Relaxed structures from a DFT study of the aqueous cleavage of the Si-N bond of Si(OH)3-NHCH3 (a cluster model of SiCN) by F⁻; 3 further explicit waters

They can include metastable forms and fragments. Learned potentials proposed many of the starting structures.

The reactants' complex (1 C, 1 F, 13 H, 1 N, 6 O and 1 Si atoms, charge -1, singlet), relaxed in B3LYP-D4 in a continuum of water:
23
pbc="F F F"
C -0.781 1.605 1.791
N 0.393 0.844 1.281
Si 0.824 1.061 -0.519
O 1.339 2.622 -0.607
O -0.444 0.658 -1.351
O 2.185 0.181 -0.652
F 1.734 -2.299 -0.668
O -2.272 -0.972 -0.313
O 0.122 -1.7 -2.721
O -0.122 -1.99 1.176
H -0.932 1.381 2.854
H -1.67 1.312 1.222
H -0.601 2.681 1.663
H 1.215 1.067 1.856
H 0.674 3.303 -0.785
H 0.228 -0.18 1.422
H 2.067 -0.828 -0.665
H -2.557 -1.554 -1.033
H -1.621 -0.338 -0.734
H 0.728 -2.05 -2.025
H -0.139 -0.826 -2.343
H 0.569 -2.188 0.488
H -0.938 -1.79 0.664

The products' complex (1 C, 1 F, 13 H, 1 N, 6 O and 1 Si atoms, charge -1, singlet), relaxed in B3LYP-D4 in a continuum of water:
23
pbc="F F F"
C 2.181 1.901 0.294
N 0.931 1.26 0.754
Si 0.145 -1.743 -0.952
O 1.171 -1.571 -2.266
O -1.257 -1.021 -1.208
O 0.957 -1.358 0.366
F -0.142 -3.374 -0.914
O -0.667 -1.448 2.529
O -2.896 -0.908 0.846
O -1.251 1.591 -1.075
H 2.355 1.621 -0.753
H 3.019 1.55 0.91
H 2.096 2.993 0.374
H 0.119 1.559 0.172
H 0.742 -1.618 -3.133
H 0.725 1.487 1.732
H 0.977 0.181 0.648
H -0.024 -1.451 1.767
H -1.519 -1.245 2.086
H -3.17 0.019 0.899
H -2.282 -0.952 0.042
H -0.956 1.943 -1.928
H -1.256 0.582 -1.188

An intermediate (1 C, 1 F, 13 H, 1 N, 6 O and 1 Si atoms, charge -1, singlet), relaxed in B3LYP-D4 in a continuum of water:
23
pbc="F F F"
C 1.02 -0.347 2.195
N 0.277 -0.74 0.995
Si -1.233 -0.04 0.455
O -1.316 0.829 -1.011
O -1.004 1.407 1.367
O -2.716 -0.39 1.188
F -1.449 -1.547 -0.543
O 2.122 -0.15 -1.051
O 0.86 2.301 -1.725
O 0.477 -1.966 -2.468
H 1.357 0.697 2.122
H 0.435 -0.444 3.128
H 1.918 -0.977 2.296
H 0.3 -1.749 0.869
H -1.489 0.264 -1.778
H -1.685 2.071 1.2
H -3.126 -1.192 0.834
H 1.483 -0.352 -0.31
H 1.839 0.742 -1.347
H 1.015 2.98 -1.052
H 0.03 1.842 -1.437
H 1.142 -1.343 -2.101
H -0.259 -1.897 -1.825

An intermediate (1 C, 1 F, 13 H, 1 N, 6 O and 1 Si atoms, charge -1, singlet), relaxed in B3LYP-D4 in a continuum of water:
23
pbc="F F F"
C -0.145 -1.857 1.252
N -0.041 -0.619 0.448
Si -1.639 0.497 0.18
O -1.687 0.649 1.852
O -0.799 1.598 -0.711
O -2.317 -0.84 -0.578
F -3.103 1.395 0.011
O 1.315 -1.024 -2.257
O 2.272 1.219 1.224
O 1.715 1.35 -1.301
H 0.829 -2.365 1.297
H -0.881 -2.532 0.797
H -0.469 -1.61 2.27
H 0.327 -0.871 -0.481
H -2.437 1.175 2.164
H 0.189 1.497 -0.937
H -3.225 -0.691 -0.875
H 0.623 -0.957 -2.931
H 1.513 -0.064 -1.982
H 0.695 -0.027 0.862
H 3.07 0.68 1.328
H 2.044 2.074 -1.852
H 2.149 1.321 0.219

An intermediate (1 C, 1 F, 13 H, 1 N, 6 O and 1 Si atoms, charge -1, singlet), relaxed in B3LYP-D4 in a continuum of water:
23
pbc="F F F"
C -0.774 -1.354 1.866
N -0.733 0.115 1.712
Si 0.631 0.909 0.447
O 1.773 0.275 1.513
O 0.076 0.038 -0.789
O -0.116 2.365 0.867
F 1.871 1.756 -0.432
O 0.635 0.721 -3.256
O -2.502 -0.266 -1.135
O 1.014 -2.396 -1.152
H -0.969 -1.813 0.89
H 0.195 -1.708 2.237
H -1.563 -1.653 2.57
H -1.649 0.437 1.387
H 2.679 0.5 1.26
H -0.609 0.546 2.633
H 0.306 3.131 0.453
H 0.454 0.491 -2.288
H 1.411 1.3 -3.228
H -1.509 -0.135 -0.999
H -2.799 0.543 -1.575
H 0.666 -1.463 -1.002
H 1.511 -2.34 -1.98

A reactant or product on its own (1 C, 7 H, 1 N, 3 O and 1 Si atoms, singlet), relaxed in B3LYP-D4 in a continuum of water:
13
pbc="F F F"
C -0.299 1.884 -0.171
N -0.556 0.583 0.443
Si 0.152 -0.886 -0.002
O -0.042 -1.04 -1.627
O 1.776 -1.067 0.225
O -0.544 -2.091 0.879
H 0.009 1.751 -1.219
H 0.5 2.45 0.342
H -1.209 2.506 -0.171
H -0.964 0.646 1.374
H 0.567 -1.616 -2.111
H 2.122 -0.992 1.127
H -1.512 -2.13 0.911
